Relaxed structures: amorphous Zn32Al25In25Zr18 oxide

A learned potential made each cell by melting and quenching, and DFT then relaxed it at 0 K.

A cell of the glass, with its volume free (Al10In10O57Zn13Zr7), relaxed in r2SCAN+rVV10:
97
Lattice="10.6721 0 0 0 10.6721 0 0 0 10.6721" pbc="T T T"
O 0.008 1.184 0.034
O 5.248 3.374 0.021
Zr 3.132 3.662 0.008
O 2.578 10.114 0.117
Al 1.705 8.637 0.161
O 5.894 8.157 0.29
O 4.397 5.788 0.65
Al 7.48 8.841 0.601
In 6.452 1.019 0.753
O 1.742 4.934 0.776
O 8.473 7.39 0.809
O 2.548 1.994 0.995
O 9.853 3.432 1.327
Zr 8.657 5.082 1.394
Al 3.043 0.368 1.528
Al 10.214 7.841 1.516
Al 5.67 3.835 1.731
O 7.576 10.181 1.68
O 1.549 7.931 1.846
O 4.715 0.121 1.948
In 2.856 6.226 2.048
In 5.903 7.021 2.037
In 0.169 1.337 2.135
O 6.7 2.484 2.188
O 6.757 5.153 2.161
O 10.109 6.256 2.255
O 4.073 3.861 2.426
Zn 0.504 4.521 2.507
O 10.069 9.05 2.798
O 1.803 10.598 2.759
O 4.278 7.212 3.18
O 7.449 7.667 3.312
O 1.039 2.74 3.483
O 9.365 1.121 3.569
O 2.039 5.137 3.599
Al 4.955 0.164 3.67
O 9.165 4.514 3.708
In 8.265 9.815 3.685
Zn 7.573 2.05 3.851
Zr 1.186 8.957 3.877
Zr 3.02 3.189 4.035
O 3.97 1.51 4.173
O 6.595 0.352 4.315
Zr 8.813 6.52 4.315
O 0.019 7.158 4.681
O 4.591 9.429 4.72
Al 4.182 7.726 4.857
In 10.153 2.964 4.979
O 2.433 7.713 5.028
Zn 1.493 5.959 5.24
O 8.684 8.639 5.415
O 0.606 9.772 5.639
O 8.217 2.433 5.662
O 3.35 3.88 5.937
O 8.171 5.811 6.042
O 4.966 6.628 5.968
Zn 5.426 10.487 6.109
O 0.544 4.561 6.207
O 0.809 1.891 6.326
Zn 10.446 8.115 6.381
Al 0.491 0.292 6.922
Zn 6.628 6.59 6.926
Zn 4.238 5.202 7.065
Zn 8.23 9.412 7.062
O 4.122 0.587 7.236
Zn 9.607 5.165 7.151
O 6.856 0.061 7.336
In 1.931 3.291 7.425
Zr 7.923 1.844 7.547
O 9.519 0.273 7.636
O 10.533 6.889 7.871
O 9.046 3.528 8.012
O 7.543 7.825 8.03
Zn 3.21 9.727 8.09
O 6.088 2.731 8.165
O 4.642 8.534 8.266
O 1.479 10.451 8.27
Al 4.775 1.538 8.532
O 5.725 5.478 8.514
O 2.974 4.981 8.646
Zn 6.205 9.515 8.891
O 3.248 2.312 9.024
O 0.927 3.441 9.305
Al 6.307 4.042 9.381
In 1.167 5.804 9.428
In 9.078 7.395 9.361
In 4.521 6.973 9.607
Zn 9.488 0.05 9.727
O 8.205 1.673 9.726
O 5.415 0.47 9.777
Zn 1.78 1.031 9.775
O 2.431 7.432 9.835
O 8.092 9.466 9.777
Zr 9.659 3.154 9.947
O 9.878 5.502 10.134
O 7.732 4.276 10.381
O 10.631 8.519 10.566

A cell of the glass, with its volume free (Al10In10O59Zn13Zr8), relaxed in r2SCAN+rVV10:
100
Lattice="10.7401 0 0 0 10.7401 0 0 0 10.7401" pbc="T T T"
O 2.152 10.459 0.028
O 6.161 3.576 0.081
O 8.363 1.125 0.218
O 3.098 2.306 0.248
O 9.276 3.91 0.232
O 9.965 6.341 0.186
O 2.468 7.307 0.322
Zn 1.866 3.891 0.35
In 8.669 7.938 0.63
Zn 0.349 10.211 0.64
Al 6.594 5.122 0.765
O 5.638 0.603 0.958
Zr 3.666 0.601 1.121
Zn 6.833 2.141 1.121
O 5.04 5.892 1.154
O 4.066 9.13 1.181
O 1.065 4.913 1.703
In 6.122 9.451 1.662
Al 8.849 0.614 1.865
Zr 9.694 5.005 1.935
Al 2.768 8.134 1.875
O 8.306 9.652 1.925
O 10.581 0.515 2.187
O 7.51 4.87 2.265
O 1.369 8.901 2.538
O 6.714 7.672 2.581
O 9.556 7.011 2.659
O 2.601 0.56 2.784
O 7.718 1.546 2.823
O 3.145 6.774 2.942
Al 2.057 5.266 3.113
O 3.133 3.977 3.332
In 5.219 6.422 3.283
Al 0.861 10.406 3.419
O 5.203 1.935 3.632
O 9.884 3.824 3.557
In 8.39 8.463 3.707
O 5.111 9.816 3.714
Zn 0.449 7.659 3.916
Zn 7.391 4.22 4.115
Al 4.318 3.306 4.332
O 10.197 9.451 4.259
Al 6.811 1.29 4.375
O 1.12 5.913 4.427
Zr 3.801 0.401 4.452
O 5.477 4.679 4.611
O 7.575 10.352 4.773
O 1.707 -0.001 4.984
O 4.807 7.385 5.216
O 7.677 2.598 5.352
Zn 2.812 6.795 5.368
O 10.288 1.66 5.538
Zr 9.849 3.616 5.512
O 8.524 5.211 5.461
O 7.57 7.886 5.544
O 3.516 2.233 5.589
O 1.548 8.166 5.703
Zr 5.882 9.208 5.713
O 5.68 0.698 5.792
Zn 1.485 1.894 5.941
In 9.319 10.642 5.908
O 3.78 9.993 6.265
Zn 5.136 5.74 6.375
O 0.914 3.757 6.51
Al 7.998 6.481 6.489
Al 1.893 9.762 6.615
O 3.3 5.463 6.753
O 10.652 9.607 7.085
Zn 7.521 2.328 7.304
In 0.385 7.54 7.327
O 2.038 0.707 7.446
Zr 4.414 1.101 7.401
O 6.616 6.056 7.485
O 6.182 9.32 7.701
O 9.147 6.897 7.768
O 8.544 0.56 7.946
O 8.946 3.575 8.014
Zr 2.109 4.459 7.995
O 1.986 8.727 8.187
O 3.44 2.764 8.28
O 6.072 1.734 8.421
O 0.814 5.955 8.63
Zn 9.891 10.075 8.792
In 6.499 7.594 8.921
Zn 6.973 0.001 9.145
O 4.007 0.241 9.238
Zr 1.99 1.347 9.35
In 9.183 5.308 9.26
O 0.983 3.189 9.428
O 4.543 7.324 9.427
In 9.501 2.307 9.645
In 3.392 9.021 9.606
O 0.094 0.753 9.727
Zn 4.627 3.208 9.81
O 3.239 4.823 9.903
Zn 0.762 7.206 10.239
O 7.422 6.213 10.341
O 10.273 8.849 10.267
O 7.076 9.057 10.335
Al 3.872 6.254 10.629

A cell of the glass, with its volume free (Al10In10O57Zn13Zr7), relaxed in r2SCAN+rVV10:
97
Lattice="10.6281 0 0 0 10.6281 0 0 0 10.6281" pbc="T T T"
O 5.392 5.377 0.349
O 8.752 10.094 0.354
O 3.664 2.15 0.639
O 6.501 8.047 0.566
Zr 2.009 3.282 0.93
In 9.054 3.382 0.92
O 0.761 9.885 1.042
O 6.204 0.262 1.258
O 9.519 7.289 1.375
Al 7.94 0.815 1.499
O 2.423 5.129 1.644
Zr 5.058 9.123 1.645
O 9.746 1.436 1.711
Zr 0.558 6.101 1.94
Zn 7.646 7.205 1.941
Zn 9.603 9.225 1.894
O 0.002 4.101 2.076
Al 5.265 5.535 2.106
O 7.393 2.571 2.158
O 1.817 7.677 2.241
Zn 3.699 1.428 2.396
O 4.644 7.181 2.357
Al 1.672 9.399 2.435
O 1.861 2.1 2.579
O 3.272 10.109 2.681
O 6.927 5.608 2.825
O 8.323 10.296 2.948
O 4.749 4.127 3.067
In 0.001 2.24 3.464
Zn 3.11 7.068 3.576
O 5.592 9.578 3.568
O 0.533 9.59 3.788
Zr 6.43 2.973 3.857
O 0.132 6.323 3.943
O 7.869 7.804 3.863
O 4.495 1.768 4.129
O 9.095 3.316 4.441
In 3.326 3.847 4.629
Al 7.209 6.151 4.552
Zr 7.273 9.883 4.605
O 7.123 1.289 4.811
Zr 4.091 10.363 4.793
O 1.286 3.474 4.93
In 9.815 7.936 4.86
O 3.208 8.572 4.908
O 3.083 5.876 5.061
O 6.73 4.476 5.204
In 10.269 4.827 5.285
O 10.431 1.064 5.448
Al 0.839 10.234 5.406
O 8.711 6.241 5.744
Zn 8.634 1.978 5.804
O 5.952 6.762 5.777
O 2.37 0.281 5.988
O 5.572 10.011 6.105
O 8.338 9.084 6.194
O 4.544 3.693 6.367
O 0.399 8.831 6.366
Zn 0.74 2.454 6.521
In 3.793 7.331 6.454
Al 5.689 5.068 6.636
In 7.53 7.333 7.236
O 10.411 4.188 7.338
O 8.084 2.466 7.521
Zn 9.77 9.315 7.72
Al 2.545 0.496 7.78
O 4.433 5.901 7.84
O 3.623 9.075 7.845
O 1.991 2.187 7.872
O 6.958 5.335 7.945
Al 5.305 9.963 7.86
Zn 8.569 4.244 8.029
O 4.232 0.835 8.219
In 3.866 3.174 8.237
O 6.091 8.346 8.408
O 9.573 0.372 8.564
Al 8.014 1.259 8.74
O 6.676 0.112 8.823
O 8.87 7.898 8.808
Zn 0.772 4.038 8.972
O 1.63 10.305 9.11
O 5.661 2.906 9.233
Al 2.941 9.168 9.526
O 2.631 4.16 9.607
In 5.172 6.902 9.591
Zn 7.52 9.118 9.842
Zn 6.615 4.349 9.899
Zn 9.461 6.573 10.043
O 8.502 4.786 10.097
O 3.224 7.552 10.089
In 5.229 1.164 10.255
O 0.437 2.581 10.339
Zr 10.493 0.572 10.411
O 8.191 1.839 10.384
O 0.515 5.698 10.371
Zn 2.489 5.911 10.363
O 4.16 9.892 10.572

A cell of the glass, with its volume free (Al10In10O57Zn13Zr7), relaxed in r2SCAN+rVV10:
97
Lattice="10.5976 0 0 0 10.5976 0 0 0 10.5976" pbc="T T T"
Zn 7.041 5.376 0.079
O 5.079 5.853 0.06
Zn 8.529 2.396 0.215
O 2.413 6.294 0.23
O 8.273 8.378 0.297
O 0.926 9.755 0.333
Zn 5.262 9.874 0.904
O 9.882 1.198 1.105
Zn 3.895 2.764 1.076
O 3.546 8.728 1.109
O 4.05 0.887 1.349
In 10.079 8.764 1.315
Zn 2.427 10.419 1.261
O 0.622 4.229 1.635
Al 4.79 5.229 1.669
O 5.671 3.722 1.757
Al 1.732 5.737 1.766
O 7.703 5.828 1.782
O 8.549 3.289 2.024
O 3.22 4.47 2.011
O 0.17 6.826 1.997
In 7.187 7.727 2.187
O 6.673 1.307 2.49
In 9.458 5.231 2.625
O 5.989 9.322 2.596
Zr 10.455 2.28 2.668
Al 6.958 3.01 2.745
O 1.573 1.203 2.797
O 5.059 6.557 2.762
O 8.815 8.836 2.901
Zn 3.67 8.052 2.997
In 4.838 0.702 3.401
O 2.351 6.494 3.356
In 7.763 10.47 3.574
O 3.363 9.833 3.712
Zn 0.765 7.507 3.925
Zn 3.194 4.586 3.96
O 0.588 9.38 3.999
Al 1.839 10.568 4.022
O 9.405 1.174 4.109
O 10.009 3.868 4.164
O 7.154 6.774 4.328
O 4.08 2.336 4.518
O 6.995 3.314 4.499
Al 5.476 6.427 4.472
O 10.147 6.307 4.874
O 6.165 0.182 4.968
O 1.82 3.765 5
O 4.646 5.072 5.252
O 4.621 7.739 5.301
Al 0.463 4.802 5.507
O 8.237 9.091 5.509
O 1.802 0.773 5.609
Al 2.633 2.337 5.574
In 8.729 2.824 5.655
In 10.047 10.162 5.681
Zr 8.436 7.007 5.849
In 5.473 3.163 6.018
Zr 5.881 9.23 6.175
Zn 3.523 6.418 6.4
O 1.607 6.035 6.51
O 7.918 5.179 6.743
O 0.79 8.934 6.732
O 9.421 1.165 6.828
O 10.178 4.016 6.825
O 3.426 2.612 7.083
O 6.774 7.599 7.121
O 7.087 2.216 7.178
O 4.368 9.997 7.254
In 2.353 10.062 7.378
O 9.452 7.443 7.677
O 6.978 10.019 7.793
Zn 6.242 5.866 7.857
Al 8.165 0.727 8.01
Zr 0.85 7.2 7.954
O 5.486 4.064 8.071
O 4.2 6.46 8.206
Zr 9.114 4.714 8.443
Al 3.261 2.145 8.745
Al 6.443 2.681 8.834
O 2.325 8.335 8.777
O 9.308 10.071 8.833
O 2.041 0.885 8.879
Zr 7.935 8.413 8.928
Zn 5.412 10.538 8.91
Zn 4.028 4.793 9.192
O 0.174 5.638 9.179
O 7.751 6.328 9.18
O 4.906 1.754 9.264
O 7.472 1.33 9.549
O 10.144 2.884 9.501
O 7.594 3.825 9.66
In 0.097 0.754 9.759
O 2.856 3.423 9.928
O 5.598 8.835 9.866
Zr 3.741 7.565 10.029
Zn 0.947 4.079 10.206

A cell of the glass, with its volume free (Al11In11O60Zn13Zr7), relaxed in r2SCAN+rVV10:
102
Lattice="10.7448 0 0 0 10.7448 0 0 0 10.7448" pbc="T T T"
O 1.355 5.795 0.045
O 9.421 5.155 0.306
Zn 0.51 9.631 0.368
Al 0.375 4.378 0.649
O 2.023 3.455 0.746
O 4.112 5.45 0.655
O 7.28 6.417 0.684
O 10.078 0.373 0.835
O 7.069 0.72 0.821
O 4.675 2.166 0.794
O 10.419 7.858 0.821
O 5.312 8.885 0.75
O 7.915 8.889 0.792
Zr 3.619 10.098 0.787
Zn 1.277 1.663 1.053
O 6.44 4.11 1.153
In 2.875 7.033 1.421
Al 6.379 2.314 1.462
O 8.338 2.684 1.516
O 1.897 9.236 1.702
In 3.826 3.732 1.884
Zr 6.347 7.705 2.04
Zr 8.256 4.779 2.132
O 10.516 4.081 2.322
In 8.689 10.172 2.318
Al 10.687 7.616 2.533
O 3.779 0.032 2.639
O 1.433 6.78 2.882
O 4.473 7.28 2.896
O 1.243 1.471 3.029
O 9.492 6.397 3.103
Zn 9.943 2.403 3.188
O 5.69 2.575 3.169
O 10.266 9.122 3.286
Zn 1.733 10.306 3.294
O 6.792 6.046 3.391
O 7.314 8.82 3.419
O 2.586 3.999 3.527
O 9.013 0.859 3.765
O 8.267 3.654 3.851
In 0.765 5.122 3.911
In 4.795 0.808 4.201
Al 1.958 2.52 4.305
Al 6.838 2.933 4.526
In 8.217 7.264 4.596
In 4.941 6.362 4.742
O 0.366 3.137 4.986
O 6.671 1.221 5.117
O 1.629 9.752 5.122
O 3.334 1.966 5.242
Zn 10.52 9.297 5.243
Al 8.367 0.833 5.383
O 4.596 9.965 5.471
O 6.313 3.875 5.918
O 1.066 5.811 5.854
O 3.479 7.52 5.94
Al 3.075 9.235 5.91
O 3.883 4.98 5.979
O 9.585 7.799 5.993
O 8.978 5.033 6.056
O 6.653 6.718 6.062
Al 9.85 3.491 6.203
O 9.091 10.279 6.212
O 8.619 2.25 6.427
Zn 4.407 3.178 6.457
Al 2.638 6.072 6.527
Al 7.314 5.131 6.609
Zn 10.283 6.323 6.946
Zn 5.079 10.643 7.211
O 5.248 1.755 7.649
O 3.025 9.644 7.657
O 10.513 3.729 7.81
Zn 7.185 2.138 7.87
Zn 6.825 7.518 7.884
O 5.797 9.175 8.211
In 9.492 9.98 8.163
O 7.487 5.423 8.348
O 2.542 6.366 8.28
O 0.161 0.906 8.352
Al 0.648 2.53 8.722
O 2.356 2.911 8.662
In 3.997 8.037 8.687
Zn 1.693 10.501 8.699
O 10.06 6.461 8.84
O 8.133 8.498 9.007
O 7.978 0.476 9.078
Zn 9.205 4.559 9.053
O 4.742 3.947 9.156
O 5.464 6.712 9.204
O 0.358 9.081 9.189
In 4.075 1.933 9.505
O 7.674 3.154 9.507
Zn 1.067 7.246 9.453
In 2.861 4.756 9.711
O 4.807 0.032 9.906
Zr 6.17 4.996 10.02
Zr 6.658 9.867 10.103
O 10.606 2.9 10.325
Zr 8.938 7.227 10.441
O 2.892 8.285 10.412
O 2.255 0.567 10.478
Zr 8.82 1.735 10.59

A cell of the glass, with its volume free (Al10In10O59Zn13Zr8), relaxed in r2SCAN+rVV10:
100
Lattice="10.818 0 0 0 10.818 0 0 0 10.818" pbc="T T T"
Al 5.678 5.928 0.135
O 6.798 1.483 0.332
O 3.427 3.102 0.408
O 0.271 2.369 0.45
Zr 0.033 7.103 0.527
Zr 2.808 9.673 0.606
O 9.195 8.425 0.686
O 9.294 5.508 0.826
Al 7.388 8.537 0.804
O 6.37 4.431 0.869
O 1.103 5.323 0.863
Zn 8.171 0.52 1.104
O 3.564 0.704 1.123
O 4.109 5.948 1.295
O 6.395 7.148 1.326
Zn 5.986 2.656 1.502
Zn 0.531 1.042 1.812
In 10.531 3.943 1.756
O 1.142 10.075 1.851
O 7.283 9.79 2.034
O 3.522 8.621 2.262
Zn 9.941 9.463 2.282
O 9.548 0.567 2.423
In 7.601 5.099 2.353
In 3.085 2.297 2.492
O 0.283 7.71 2.46
O 8.674 3.297 2.655
Zr 4.746 7.136 2.866
O 5.131 2.224 3.13
O 0.953 2.586 3.063
Zn 1.87 8.762 3.274
O 0.14 5.306 3.482
O 3.078 4.051 3.776
O 5.677 5.375 3.795
Al 7.282 9.701 3.821
O 8.442 6.135 3.891
O 6.356 8.07 4.012
O 9.024 8.842 4.04
In 9.25 1.882 4.077
Zr 10.19 7.05 4.221
O 3.006 0.821 4.253
O 5.686 10.382 4.41
Al 4.813 1.035 4.452
Zr 1.296 4.156 4.64
O 3.591 7.654 4.715
Zn 4.787 3.852 4.798
O 8.07 0.286 4.928
O 0.893 8.644 4.995
O 10.793 0.841 5.121
In 6.855 6.425 5.228
Al 1.697 1.128 5.387
O 9.928 3.571 5.429
Zn 10.142 9.843 5.417
Zn 5.222 8.849 5.572
O 5.034 2.138 5.775
O 1.652 2.722 6.131
O 1.602 5.508 6.103
Zn 3.55 6.342 6.132
O 9.937 6.449 6.19
In 2.491 9.025 6.319
Al 9.166 4.818 6.444
O 7.455 4.961 6.549
Al 8.105 0.278 6.708
O 4.202 4.63 6.685
O 5.556 7.09 6.727
O 1.883 0.118 6.833
Zn 10.323 2.327 6.924
O 4.313 9.602 7.076
O 9.224 9.758 7.148
O 8.508 1.835 7.376
Zn 2.572 3.902 7.523
Zn 4.768 2.055 7.611
O 2.216 7.527 7.699
O 6.813 0.067 7.831
Zr 0.542 6.268 7.814
In 5.8 5.287 7.945
O 9.916 4.7 8.057
Al 1.841 0.982 8.351
O 0.291 1.699 8.53
O 3.018 2.305 8.601
O 6.07 3.29 8.582
In 5.438 9.732 8.837
O 1.784 5.078 8.952
Zr 7.14 1.747 9.153
O 10.246 7.353 9.221
In 9.072 9.204 9.174
Zn 3.232 7.518 9.315
O 5.014 0.954 9.362
O 4.362 5.86 9.622
O 6.928 6.033 9.585
In 8.615 4.929 9.724
O 2.322 0.16 9.808
Al 10.106 1.813 9.937
O 8.743 2.918 9.904
O 7.13 8.998 9.936
O 9.19 0.295 10.105
O 4.268 8.825 10.248
Al 3.578 1.511 10.277
O 1.767 7.885 10.711
Zr 2.825 4.943 10.784
